Relaxed structures: Fm-3m K2Te(110) on I4/mmm Sr3Ti2O7(001)

2 cells of K2Te(110) on 6 of Sr3Ti2O7(001), with [001] along [010]; the film is strained by +1.6% and −4.2% in the plane and +1.0% along its normal. The learned potential PET-MAD placed the film on the substrate, for up to three pairs of terminations. DFT then relaxed up to 6 Å on each side of the interface, with the rest of the substrate held and the rest of the film rigid, and the same atoms of each slab alone.

The interface (28 K, 84 O, 36 Sr, 14 Te and 24 Ti atoms), relaxed in r2SCAN+rVV10:
186
Lattice="7.7921 0 0 0 11.6881 0 0 0 51.2" pbc="T T F"
O 3.892 3.893 6.555
O 7.788 3.893 6.555
O 3.892 7.789 6.555
O 7.788 7.789 6.555
O 3.892 11.685 6.555
O 7.788 11.685 6.555
Sr 1.956 1.952 6.755
Sr 5.852 1.952 6.755
Sr 1.956 5.848 6.755
Sr 5.852 5.848 6.755
Sr 1.956 9.744 6.755
Sr 5.852 9.744 6.755
Ti 0.005 0.002 8.463
Ti 3.901 0.002 8.463
O 3.895 1.946 8.503
O 7.791 1.946 8.503
Ti 0.005 3.898 8.463
O 1.947 3.894 8.503
Ti 3.901 3.898 8.463
O 5.843 3.894 8.503
O 3.895 5.842 8.503
O 7.791 5.842 8.503
Ti 0.005 7.794 8.463
O 1.947 7.79 8.503
Ti 3.901 7.794 8.463
O 5.843 7.79 8.503
O 3.895 9.738 8.503
O 7.791 9.738 8.503
O 1.947 11.686 8.503
O 5.843 11.686 8.503
Sr 1.953 1.949 10.486
Sr 5.849 1.949 10.486
O 3.894 3.894 10.471
O 7.79 3.894 10.471
Sr 1.953 5.845 10.486
Sr 5.849 5.845 10.486
O 3.894 7.79 10.471
O 7.79 7.79 10.471
Sr 1.953 9.741 10.486
Sr 5.849 9.741 10.486
O 3.894 11.686 10.471
O 7.79 11.686 10.471
Ti 0 0 12.44
O 1.948 0 12.411
Ti 3.896 0 12.44
O 5.844 0 12.411
O 0 1.948 12.411
O 3.896 1.948 12.411
Ti 0 3.896 12.44
O 1.948 3.896 12.411
Ti 3.896 3.896 12.44
O 5.844 3.896 12.411
O 0 5.844 12.411
O 3.896 5.844 12.411
Ti 0 7.792 12.44
O 1.948 7.792 12.411
Ti 3.896 7.792 12.44
O 5.844 7.792 12.411
O 0 9.74 12.411
O 3.896 9.74 12.411
Sr 1.948 1.948 14.209
Sr 5.844 1.948 14.209
Sr 1.948 5.844 14.209
Sr 5.844 5.844 14.209
Sr 1.948 9.74 14.209
Sr 5.844 9.74 14.209
O 0 0 14.397
O 3.896 0 14.397
O 0 3.896 14.397
O 3.896 3.896 14.397
O 0 7.792 14.397
O 3.896 7.792 14.397
O 1.948 1.948 16.683
O 5.844 1.948 16.683
O 1.948 5.844 16.683
O 5.844 5.844 16.683
O 1.948 9.74 16.683
O 5.844 9.74 16.683
Sr 0 0 16.872
Sr 3.896 0 16.872
Sr 0 3.896 16.872
Sr 3.896 3.896 16.872
Sr 0 7.792 16.872
Sr 3.896 7.792 16.872
Ti 1.948 1.948 18.64
Ti 5.844 1.948 18.64
Ti 1.948 5.844 18.64
Ti 5.844 5.844 18.64
Ti 1.948 9.74 18.64
Ti 5.844 9.74 18.64
O 1.948 0 18.67
O 5.844 0 18.67
O 0 1.948 18.67
O 3.896 1.948 18.67
O 1.948 3.896 18.67
O 5.844 3.896 18.67
O 0 5.844 18.67
O 3.896 5.844 18.67
O 1.948 7.792 18.67
O 5.844 7.792 18.67
O 0 9.74 18.67
O 3.896 9.74 18.67
Sr 0 0.001 20.627
Sr 3.896 0.001 20.625
O 1.931 1.903 20.641
O 5.862 1.903 20.641
Sr 0 3.886 20.593
Sr 3.896 3.877 20.583
O 1.907 5.843 20.572
O 5.886 5.843 20.572
Sr 0 7.805 20.593
Sr 3.896 7.813 20.583
O 1.931 9.785 20.641
O 5.861 9.784 20.641
O 3.897 5.844 22.4
O 1.939 3.892 22.508
O 5.854 3.892 22.508
Ti 1.956 5.846 22.541
Ti 5.836 5.847 22.542
O 1.94 7.796 22.506
O 5.853 7.796 22.508
O 3.897 1.936 22.576
Ti 1.945 1.963 22.649
Ti 5.846 1.963 22.649
O 0.001 5.845 22.582
Ti 1.947 9.73 22.649
Ti 5.848 9.73 22.65
O 3.896 9.753 22.577
O 1.951 0 22.715
O 5.842 0 22.713
O 0.001 1.941 22.664
O 0 9.747 22.664
Sr 3.896 3.97 24.236
Sr 3.897 7.721 24.236
Sr 0 4.004 24.333
Sr 0.003 7.69 24.332
Sr 0.001 0.003 24.431
Sr 3.897 0.003 24.362
O 2.086 5.844 24.413
O 5.707 5.843 24.413
O 2.019 2.097 24.593
O 5.774 2.095 24.594
O 2.017 9.588 24.593
O 5.774 9.591 24.593
K 1.894 2.772 27.311
K 5.908 2.768 27.314
K 1.894 8.91 27.312
K 5.907 8.915 27.312
Te 0.003 5.841 27.41
Te 0.009 11.685 27.71
Te 3.906 2.916 30.207
K 1.97 5.838 30.227
K 5.839 5.838 30.233
Te 3.906 8.759 30.207
K 2.026 11.682 30.389
K 5.789 11.682 30.394
K 1.96 2.914 33.168
K 5.856 2.914 33.168
Te 0.012 5.836 33.168
K 1.96 8.758 33.168
K 5.856 8.758 33.168
Te 0.012 11.68 33.168
Te 3.908 2.914 36.07
K 1.96 5.836 36.07
K 5.856 5.836 36.07
Te 3.908 8.758 36.07
K 1.96 11.68 36.07
K 5.856 11.68 36.07
K 1.96 2.914 38.973
K 5.856 2.914 38.973
Te 0.012 5.836 38.973
K 1.96 8.758 38.973
K 5.856 8.758 38.973
Te 0.012 11.68 38.973
K 1.97 5.841 41.836
K 5.843 5.838 41.832
K 1.97 11.685 41.836
K 5.843 11.682 41.832
Te 3.902 2.919 41.908
Te 3.902 8.763 41.908
Te 0.002 0.001 44.657
K 1.806 2.92 44.676
K 5.983 2.927 44.687
Te 0.002 5.845 44.657
K 1.806 8.764 44.676
K 5.983 8.771 44.687

The strained slab of Fm-3m K2Te(110) alone (28 K and 14 Te atoms), relaxed in r2SCAN+rVV10:
42
Lattice="7.7921 0 0 0 11.6881 0 0 0 30.24" pbc="T T F"
K 1.815 2.916 6.516
K 5.99 2.923 6.505
Te 0.008 5.84 6.536
K 1.813 8.759 6.518
K 5.988 8.766 6.503
Te 0.008 11.685 6.541
Te 3.91 2.918 9.285
Te 3.91 8.756 9.284
K 1.978 5.836 9.356
K 5.849 5.834 9.361
K 1.985 11.681 9.353
K 5.841 11.678 9.358
K 1.968 2.909 12.218
K 5.864 2.909 12.218
Te 0.02 5.831 12.218
K 1.968 8.753 12.218
K 5.864 8.753 12.218
Te 0.02 11.675 12.218
Te 3.916 2.909 15.12
K 1.968 5.831 15.12
K 5.864 5.831 15.12
Te 3.916 8.753 15.12
K 1.968 11.675 15.12
K 5.864 11.675 15.12
K 1.968 2.909 18.023
K 5.864 2.909 18.023
Te 0.02 5.831 18.023
K 1.968 8.753 18.023
K 5.864 8.753 18.023
Te 0.02 11.675 18.023
K 1.978 5.836 20.886
K 5.85 5.833 20.882
K 1.978 11.68 20.886
K 5.85 11.677 20.882
Te 3.91 2.914 20.958
Te 3.91 8.758 20.958
K 1.814 2.915 23.726
K 5.99 2.922 23.737
Te 0.009 5.84 23.708
K 1.814 8.759 23.726
K 5.99 8.766 23.737
Te 0.009 11.684 23.708
